Relaxed surfaces of Sc6Sb5Te (C2/m)

Miller indices refer to the conventional cell with roughly a = 7.2 Å, b = 12.5 Å, c = 7.2 Å, beta = 109.5°. A slab's termination, or an adsorbate's site, needn't be the most stable one. Unless it was free, the lattice is the bulk crystal's, which may come from another functional.

A (131) slab with O added as an adsorbate (1 O, 15 Sb, 18 Sc and 3 Te atoms), relaxed in r2SCAN+rVV10 with the first 24 atoms held:
37
Lattice="9.264 0 0 3.6982 11.1083 0 0 0 20.8579" pbc="T T F"
Sb 3.711 1.848 6.131
Sb 7.408 3.703 6.125
Sb 1.874 5.553 6.095
Te 5.558 7.405 6.142
Sb 9.238 9.263 6.126
Sb 12.958 11.103 6.128
Sc 6.49 0.927 6.341
Sc 10.186 2.776 6.359
Sc 4.623 4.573 6.381
Sc 8.396 6.456 6.377
Sc 11.979 8.354 6.378
Sc 6.489 10.236 6.389
Sc 1.853 5.554 9.133
Te 6.486 0.925 9.179
Sc 3.66 1.867 9.186
Sb 10.17 2.783 9.171
Sc 7.418 3.743 9.174
Sb 4.627 4.629 9.181
Sb 8.335 6.479 9.179
Sc 5.553 7.405 9.225
Sb 2.78 8.329 9.177
Sc 9.253 9.216 9.184
Sb 6.5 10.175 9.187
Sc 3.747 11.092 9.172
Sc 6.609 1.235 12
Sc 0.942 2.567 11.954
Sc 4.773 4.528 11.966
Sc 8.52 6.748 12.046
Sc 11.828 8.212 12.035
Sc 6.192 10.088 11.991
Te 1.975 5.28 12.137
Sb 3.736 1.739 12.203
Sb 9.041 9.765 12.2
Sb 7.582 3.879 12.251
Sb 5.529 7.324 12.266
Sb 12.81 11.012 12.279
O 9.981 7.949 12.813

A (131) slab (15 Sb, 18 Sc and 3 Te atoms), relaxed in r2SCAN+rVV10 with the first 24 atoms held:
36
Lattice="9.264 0 0 3.6982 11.1083 0 0 0 20.8579" pbc="T T F"
Sb 3.711 1.848 6.131
Sb 7.408 3.703 6.125
Sb 1.874 5.553 6.095
Te 5.558 7.405 6.142
Sb 9.238 9.263 6.126
Sb 12.958 11.103 6.128
Sc 6.49 0.927 6.341
Sc 10.186 2.776 6.359
Sc 4.623 4.573 6.381
Sc 8.396 6.456 6.377
Sc 11.979 8.354 6.378
Sc 6.489 10.236 6.389
Sc 1.853 5.554 9.133
Te 6.486 0.925 9.179
Sc 3.66 1.867 9.186
Sb 10.17 2.783 9.171
Sc 7.418 3.743 9.174
Sb 4.627 4.629 9.181
Sb 8.335 6.479 9.179
Sc 5.553 7.405 9.225
Sb 2.78 8.329 9.177
Sc 9.253 9.216 9.184
Sb 6.5 10.175 9.187
Sc 3.747 11.092 9.172
Sc 6.482 0.922 12.017
Sc 0.919 2.723 11.97
Sc 4.692 4.605 11.981
Sc 8.275 6.503 11.981
Sc 12.048 8.384 11.977
Sc 6.486 10.182 12
Sb 9.262 0.002 12.226
Sb 3.713 1.855 12.232
Sb 7.433 3.695 12.233
Te 1.849 5.553 12.219
Sb 9.263 9.255 12.234
Sb 5.533 7.406 12.265

A (131) slab with Te2 beyond the crystal's formula (20 Sb, 24 Sc and 6 Te atoms), relaxed in r2SCAN+rVV10:
50
Lattice="9.264 0 0 3.6982 11.1083 0 0 0 29.5494" pbc="T T F"
Te 7.153 8.917 8.215
Te 6.367 0.943 10.186
Sb 10.142 2.823 10.23
Sb 4.673 4.75 10.211
Sb 12.032 8.369 10.223
Sb 6.359 10.494 10.334
Sb 8.394 6.36 10.41
Sc 5.634 7.507 10.415
Sc 9.182 9.126 10.401
Sc 1.887 5.584 10.532
Sc 9.114 0.065 10.57
Sc 3.659 2.117 10.583
Sc 7.4 3.72 10.602
Sc 6.469 0.93 13.25
Sc 0.916 2.733 13.237
Sc 4.678 4.626 13.238
Sc 12.039 8.378 13.247
Sc 8.282 6.503 13.317
Sb 5.527 7.416 13.33
Sb 9.252 9.263 13.292
Sc 6.493 10.144 13.252
Sb 3.701 1.851 13.385
Sb 7.423 3.695 13.407
Te 1.859 5.558 13.373
Sb 12.958 11.106 13.379
Sb 6.468 0.934 16.143
Sb 0.926 2.778 16.164
Sb 4.631 4.631 16.171
Sb 2.798 8.322 16.219
Sc 9.307 9.234 16.233
Te 6.466 10.179 16.177
Sc 9.213 0.003 16.311
Sc 3.711 1.895 16.313
Sc 7.422 3.699 16.3
Sc 11.096 5.593 16.297
Sb 8.337 6.474 16.257
Sc 5.55 7.359 16.302
Sc 6.491 0.909 18.948
Sc 0.968 2.511 18.967
Sc 4.777 4.564 18.979
Sc 6.438 10.154 19.017
Sc 8.407 6.612 19.149
Sc 11.955 8.231 19.135
Sb 9.196 9.377 19.139
Sb 1.967 5.243 19.216
Sb 3.749 1.806 19.32
Sb 5.557 7.369 19.326
Sb 12.916 10.987 19.339
Te 7.524 3.685 19.364
Te 10.437 6.82 21.335

A (131) slab with Sc2Te4 beyond the crystal's formula (40 Sb, 50 Sc and 12 Te atoms), relaxed in r2SCAN+rVV10:
102
Lattice="11.7077 0 0 -5.8525 17.5793 0 0 0 29.5543" pbc="T T F"
Te -0.243 3.165 7.385
Sc 1.512 1.413 8.124
Te -3.887 13.707 8.175
Sb 2.935 2.947 10.109
Te 5.944 0.022 10.221
Sb 8.709 2.963 10.248
Sb 5.826 5.875 10.228
Sb 8.751 8.814 10.187
Sb -0.014 11.744 10.202
Sb 3.07 14.681 10.188
Sb -5.726 17.565 10.168
Sc -0.133 3.105 10.343
Sb -0.02 5.98 10.291
Te 2.896 8.81 10.267
Sb 5.747 11.62 10.353
Sc -2.998 11.767 10.367
Sc 5.983 14.516 10.354
Sb -2.665 14.803 10.422
Sc 8.882 0.033 10.536
Sc 8.754 5.907 10.54
Sc 5.877 3.011 10.588
Sc 2.9 5.886 10.574
Sc -0.085 8.846 10.598
Sc 5.877 8.76 10.597
Sc 2.887 11.776 10.61
Sc 0.239 14.6 10.569
Sc 3.043 0.08 10.74
Sc 0.044 0.074 13.215
Sc 2.923 2.923 13.173
Sc 8.795 2.9 13.232
Sc 5.796 5.856 13.236
Sc 8.756 8.846 13.179
Sc -0.005 11.727 13.214
Sc 2.915 14.647 13.218
Sc 5.896 0.007 13.266
Sb 0.01 2.961 13.29
Sc 0.024 5.877 13.29
Sc 2.895 8.792 13.307
Sb -2.934 11.738 13.269
Sc 5.84 11.667 13.263
Te 5.875 14.659 13.297
Sb 2.974 17.57 13.338
Sb 5.854 2.933 13.394
Sb 2.911 5.855 13.39
Te 8.768 5.87 13.391
Sb -0.027 8.81 13.418
Sb 5.826 8.765 13.398
Sb 2.911 11.718 13.421
Sc -2.9 14.618 13.379
Sb 0.012 14.652 13.374
Sb -2.896 17.574 13.487
Sb 8.751 8.801 16.067
Sb 2.945 14.657 16.133
Sb -5.826 17.565 16.137
Sb 5.882 0.03 16.156
Sc 8.813 0.003 16.247
Te 2.94 2.926 16.164
Sb 8.796 2.941 16.164
Sb 5.854 5.863 16.161
Sb 2.881 8.805 16.216
Sb 5.843 11.723 16.181
Sc -2.953 11.757 16.175
Sc -0.024 2.919 16.265
Sc 5.912 2.94 16.318
Sb -0.01 5.835 16.265
Sc 2.913 5.896 16.323
Sc -0.044 8.722 16.34
Sc 5.812 8.789 16.289
Te -0.02 11.716 16.258
Sc 2.94 11.728 16.336
Sb -2.919 14.637 16.286
Sc 5.86 14.648 16.341
Sc 0.016 14.708 16.292
Sc 8.785 5.873 16.382
Sc -2.901 17.529 16.376
Sc 8.665 8.716 18.814
Sc 2.969 14.599 18.944
Sc 5.83 0.036 18.958
Sc 2.953 2.889 19.014
Sc 8.808 2.91 18.98
Sc 5.83 5.785 18.966
Sc 2.826 8.763 19.018
Sc 5.616 11.775 18.985
Sc -5.768 17.529 18.957
Sb -3.188 11.572 19.132
Sc 0.133 5.691 19.211
Sc -0.127 11.859 19.201
Sc -2.854 14.608 19.187
Sb 0.108 14.755 19.201
Sb 0.02 2.816 19.264
Sb 5.882 2.921 19.326
Sb 2.999 5.832 19.306
Te 5.764 8.773 19.334
Te 2.959 17.565 19.288
Sb 8.773 5.849 19.446
Sb -0.127 8.81 19.387
Sb 2.785 11.695 19.367
Sb 5.869 14.631 19.352
Sb -2.895 17.561 19.367
Sc -1.512 7.383 21.431
Te -1.966 12.668 21.379
Te 0.243 5.631 22.17

A (131) slab with Te2 beyond the crystal's formula (40 Sb, 48 Sc and 10 Te atoms), relaxed in r2SCAN+rVV10:
98
Lattice="11.7077 0 0 -5.8525 17.5793 0 0 0 29.5494" pbc="T T F"
Te 4.871 13.6 8.221
Sb 2.977 0.048 10.228
Sb 8.834 0.003 10.235
Te 0.022 3.014 10.214
Sb 2.926 5.853 10.238
Sb 8.787 5.851 10.189
Sb -0.021 8.823 10.23
Sb 5.838 8.809 10.221
Te -2.967 11.752 10.206
Sb 0.126 14.657 10.201
Sb 5.877 2.94 10.256
Sb 6.116 14.844 10.345
Sb 2.81 11.609 10.376
Sc 5.696 11.746 10.421
Sc 3.046 14.591 10.411
Sc 5.912 0.017 10.502
Sc 8.74 2.927 10.549
Sc 8.764 8.739 10.547
Sc 0.032 0.142 10.593
Sc 3.015 2.944 10.579
Sc 5.853 5.883 10.555
Sc 0.004 5.965 10.572
Sc 2.911 8.744 10.555
Sc -0.014 11.724 10.589
Sc -2.687 14.738 10.577
Sc 2.933 5.811 13.24
Sc 8.784 5.867 13.17
Sc -0.058 8.783 13.24
Sc 5.882 8.802 13.221
Sc -2.944 11.732 13.249
Sc 0.01 14.605 13.223
Sc -2.952 17.574 13.231
Te 5.874 0.006 13.345
Sc 8.84 0.01 13.261
Sc 0.015 2.934 13.265
Sc 5.874 2.988 13.278
Sb 5.843 11.72 13.317
Sc 2.916 11.771 13.271
Sc 5.821 14.615 13.263
Sb 2.926 14.675 13.321
Sb 2.947 2.912 13.388
Sb 8.797 2.943 13.363
Sb 0.005 5.86 13.385
Sb 5.858 5.885 13.391
Te 2.914 8.778 13.403
Sb 8.767 8.8 13.369
Sb -0.021 11.703 13.393
Sb -2.931 14.649 13.383
Sb -5.84 17.573 13.4
Te 8.795 5.874 16.146
Sb -0.011 14.658 16.149
Sb 2.932 0.002 16.166
Sb 0.022 2.949 16.157
Sb 5.866 2.932 16.233
Sb 2.942 5.851 16.18
Sb -0.004 8.792 16.164
Sb 5.85 8.766 16.159
Sb -2.946 11.739 16.161
Sb 2.912 11.708 16.187
Te 5.835 14.645 16.204
Sb 2.93 17.556 16.228
Sc -0.009 0.047 16.326
Sc 5.887 0.036 16.286
Sc 2.945 2.919 16.301
Sc 8.793 2.881 16.278
Sc 5.826 5.85 16.329
Sc 0.059 5.868 16.309
Sc -2.932 8.841 16.31
Sc -0.014 11.717 16.284
Sc 5.834 11.664 16.271
Sc 2.869 14.642 16.288
Sc -2.899 14.657 16.318
Sc 2.925 8.785 16.38
Sc 0.015 2.927 18.96
Sc 2.945 5.913 19.003
Sc 8.797 5.907 18.994
Sc -0.003 8.687 18.977
Sc 5.855 8.768 18.994
Sc -3.014 11.708 18.971
Sc 2.969 11.724 19
Sc -0.032 14.509 18.956
Sc 5.797 14.634 19.048
Sc -3.165 17.493 18.972
Sc 8.663 0.061 19.138
Sc 6.012 2.905 19.128
Sb 8.898 3.042 19.173
Sb -0.26 17.386 19.204
Te 2.968 2.9 19.343
Sb 0.022 5.828 19.319
Sb 5.871 5.842 19.328
Sb -2.925 8.798 19.311
Te -0.021 11.637 19.335
Sb 5.832 11.712 19.293
Sb -2.976 14.603 19.322
Sb 2.875 14.648 19.314
Sb 5.73 17.574 19.349
Sb 2.922 8.801 19.361
Te 6.837 1.051 21.328

A (131) slab with Sb5Sc4Te5 beyond the crystal's formula (40 Sb, 46 Sc and 12 Te atoms), relaxed in r2SCAN+rVV10:
98
Lattice="11.7077 0 0 -5.8525 17.5793 0 0 0 29.5494" pbc="T T F"
Te 6.706 4.055 8.245
Te 1.448 16.102 8.649
Te -0.131 2.908 10.217
Sb 2.942 5.807 10.21
Sb 0.034 8.748 10.232
Te -2.887 11.746 10.246
Sb 5.833 14.572 10.246
Sb -2.935 17.571 10.239
Sb 8.89 0.141 10.315
Sb 5.655 2.542 10.311
Sb 8.891 5.994 10.316
Sb 5.883 8.766 10.256
Sb 2.976 11.64 10.265
Sc 8.534 3.105 10.388
Sc 5.893 5.815 10.429
Sb -0.128 14.497 10.356
Sc 2.781 2.872 10.544
Sc 2.962 8.73 10.509
Sc 2.97 14.545 10.526
Sc -5.768 17.462 10.515
Sc 0.052 5.884 10.586
Sc -2.905 8.805 10.598
Sc 0.124 11.586 10.551
Sc 5.842 11.667 10.579
Sc -3.039 14.764 10.583
Sc 5.863 2.998 13.248
Sc 2.926 5.796 13.206
Sc 8.774 5.855 13.197
Sc -0.024 8.792 13.243
Sc -2.966 17.57 13.192
Te 5.836 0.026 13.263
Sc -0.037 2.921 13.26
Sb 8.759 2.929 13.292
Sb 5.846 5.881 13.33
Sc 5.91 8.785 13.268
Sc -2.901 11.735 13.279
Sc 2.953 11.75 13.301
Sc 5.868 14.638 13.293
Sc 0.032 14.672 13.294
Sc 2.899 17.56 13.27
Sb 5.815 17.57 13.34
Sb 2.908 2.904 13.356
Sb 0.002 5.855 13.4
Sb -2.912 8.805 13.417
Te 2.942 8.773 13.365
Sb 0.028 11.727 13.37
Sb 5.875 11.709 13.394
Sb -2.906 14.648 13.408
Sb 2.944 14.649 13.366
Sb 2.907 0.003 16.142
Sb 2.913 5.847 16.133
Sb -0.001 8.797 16.149
Sb 8.765 0.003 16.183
Sb -0.027 2.925 16.179
Sb 5.834 2.942 16.155
Sc 8.756 2.902 16.249
Te 8.767 5.878 16.184
Sb 5.862 8.77 16.219
Sb -2.907 11.747 16.193
Sb 0.041 14.661 16.209
Sc 5.841 0.013 16.257
Sc 2.902 2.917 16.27
Sc 0.025 5.859 16.307
Sc 5.799 5.867 16.281
Sc -2.926 8.855 16.343
Sc 0.038 11.731 16.29
Sb 2.949 11.722 16.258
Sc 5.846 11.654 16.302
Te 5.873 14.626 16.287
Sc 2.957 14.67 16.28
Sc 5.824 17.559 16.255
Sc 2.935 8.797 16.353
Sc -2.886 14.661 16.358
Sc 8.739 0.106 19.023
Sc 5.867 2.985 18.971
Sc -0.124 3.066 18.999
Sc 2.905 5.846 18.951
Sc 8.746 5.922 19.04
Sc -0.051 8.768 18.963
Sc -2.78 11.779 19.006
Sc -0.084 14.768 19.034
Sc -2.812 17.466 18.967
Sc 5.815 8.836 19.121
Sb 0.129 0.155 19.193
Sb 2.818 8.658 19.233
Sc 3.174 11.547 19.161
Sb 6.054 12.11 19.239
Sb 2.818 14.51 19.234
Sb 5.875 0.079 19.304
Te 2.888 2.905 19.303
Sb 8.733 3.011 19.285
Sb -0.033 5.903 19.317
Sb 5.825 5.885 19.293
Sb -2.942 8.844 19.339
Te 0.132 11.743 19.333
Sb -2.916 14.66 19.311
Te 4.408 16.129 20.9
Te 5.003 10.596 21.304

A (131) slab with Sb2Te4 beyond the crystal's formula (42 Sb, 48 Sc and 12 Te atoms), relaxed in r2SCAN+rVV10:
102
Lattice="11.7077 0 0 -5.8525 17.5793 0 0 0 29.5494" pbc="T T F"
Te 6.125 5.766 7.412
Sb 7.13 3.24 7.917
Te 3.868 16.55 8.229
Sb 2.768 0 10.187
Te -0.091 2.922 10.18
Sb 2.886 5.873 10.213
Sc 5.874 5.858 10.194
Sb 0.014 8.831 10.247
Sb 0.013 14.627 10.246
Sb 5.668 2.834 10.305
Sb 8.854 5.996 10.264
Sb 5.859 8.812 10.281
Te -2.905 11.743 10.276
Sb 2.941 11.729 10.262
Sb 5.955 14.515 10.339
Sb 8.504 0.229 10.359
Sc 2.984 14.684 10.401
Sc 5.714 17.42 10.4
Sc 2.794 2.954 10.517
Sc 8.703 3.174 10.46
Sc 2.941 8.801 10.509
Sc -0.261 17.476 10.517
Sc 0.015 5.946 10.568
Sc -2.915 8.816 10.592
Sc 0.073 11.715 10.588
Sc 5.812 11.661 10.616
Sc -2.894 14.685 10.609
Sc -0.016 2.937 13.233
Sc 5.883 3.024 13.231
Sc 2.936 5.815 13.188
Sc 8.769 5.874 13.186
Sc 5.861 14.641 13.22
Sc -3 17.566 13.211
Te 5.846 0.002 13.35
Sb 11.69 0 13.302
Sb 2.925 2.907 13.321
Sb 8.781 2.928 13.329
Sb 5.851 5.892 13.274
Sc -0.036 8.792 13.252
Sc 5.898 8.78 13.29
Sc -2.916 11.72 13.318
Sc 2.943 11.767 13.276
Sc 0.006 14.602 13.274
Sb 2.93 14.663 13.305
Sc 2.986 17.553 13.328
Sb 0.001 5.863 13.388
Sb -2.923 8.803 13.418
Te 2.932 8.791 13.369
Sb 0.012 11.709 13.405
Sb 5.865 11.717 13.427
Sb -2.914 14.643 13.426
Sb 2.915 0.009 16.124
Sb -0.011 2.942 16.145
Sb 5.844 2.934 16.122
Sb 2.924 5.848 16.131
Sc 2.917 2.932 16.232
Te 8.777 5.861 16.181
Sb -0.001 8.788 16.161
Sb -2.924 11.745 16.229
Sb 2.927 11.723 16.221
Te 5.862 14.649 16.2
Sb 0.018 14.652 16.247
Sc 2.87 14.678 16.221
Sb 2.927 17.568 16.244
Sc -0.006 0.049 16.275
Sc 5.848 0.01 16.33
Sc 8.766 2.884 16.274
Sc 0.037 5.859 16.297
Sc 5.811 5.872 16.26
Sb 5.858 8.76 16.276
Sc 5.825 11.627 16.318
Sc 0.017 11.714 16.316
Sc -2.852 14.664 16.339
Sc -2.935 8.836 16.361
Sc 2.94 8.777 16.364
Sc 5.897 2.99 18.934
Sc -2.958 17.545 18.941
Sc -0.072 2.936 18.961
Sc 2.916 5.835 18.958
Sc 8.768 5.851 19.04
Sc -0.014 8.705 18.981
Sc -2.793 11.697 19.033
Sc 6.117 14.755 19.032
Sc 3.006 11.478 19.089
Sc 0.142 14.81 19.149
Sc 2.872 17.547 19.148
Sb 5.754 0.137 19.21
Sb 6.041 11.818 19.245
Sb 3.205 14.422 19.19
Sb 11.696 0.024 19.304
Te 2.906 2.909 19.274
Sb 8.768 2.922 19.288
Sb -0.013 5.82 19.302
Sb 5.85 5.84 19.268
Sb 2.854 8.656 19.285
Sb -2.885 8.778 19.336
Sc 5.835 8.794 19.355
Te 0.092 11.73 19.37
Sb -2.767 14.652 19.362
Te 1.988 15.681 21.32
Sb 4.578 11.411 21.632
Te 5.584 8.885 22.137

A (131) slab (20 Sb, 24 Sc and 4 Te atoms), relaxed in r2SCAN+rVV10:
48
Lattice="9.264 0 0 3.6982 11.1083 0 0 0 23.7878" pbc="T T F"
Sb 1.874 5.554 7.316
Sb 9.237 9.263 7.347
Sb 12.956 11.103 7.347
Sb 3.711 1.849 7.35
Sb 7.407 3.704 7.35
Te 5.558 7.404 7.354
Sc 6.49 0.927 7.643
Sc 10.184 2.775 7.671
Sc 4.622 4.571 7.69
Sc 8.397 6.455 7.686
Sc 11.978 8.355 7.688
Sc 6.489 10.238 7.686
Sc 1.853 5.553 10.298
Sc 3.745 11.093 10.344
Sc 3.657 1.87 10.354
Sc 7.418 3.744 10.35
Sc 5.552 7.403 10.383
Sc 9.253 9.214 10.351
Te 6.485 0.925 10.495
Sb 10.171 2.783 10.504
Sb 4.626 4.63 10.507
Sb 8.335 6.479 10.507
Sb 2.778 8.33 10.505
Sb 6.497 10.176 10.495
Sb 0.001 0 13.28
Sb 3.709 1.85 13.281
Sb 7.429 3.696 13.284
Te 1.85 5.555 13.293
Sb 5.536 7.412 13.292
Sb 9.255 9.258 13.283
Sc 0.918 2.736 13.438
Sc 4.678 4.61 13.434
Sc 8.289 6.495 13.444
Sc 12.045 8.374 13.437
Sc 6.481 10.185 13.405
Sc 6.482 0.927 13.49
Sc 9.202 0.024 16.102
Sc 3.713 1.908 16.097
Sc 7.415 3.705 16.117
Sc 11.11 5.552 16.145
Sc 5.545 7.349 16.102
Sc 9.32 9.233 16.1
Sb 0.928 2.775 16.438
Sb 4.624 4.631 16.438
Sb 8.341 6.485 16.441
Sb 2.796 8.325 16.441
Te 6.475 10.184 16.434
Sb 6.461 0.926 16.472
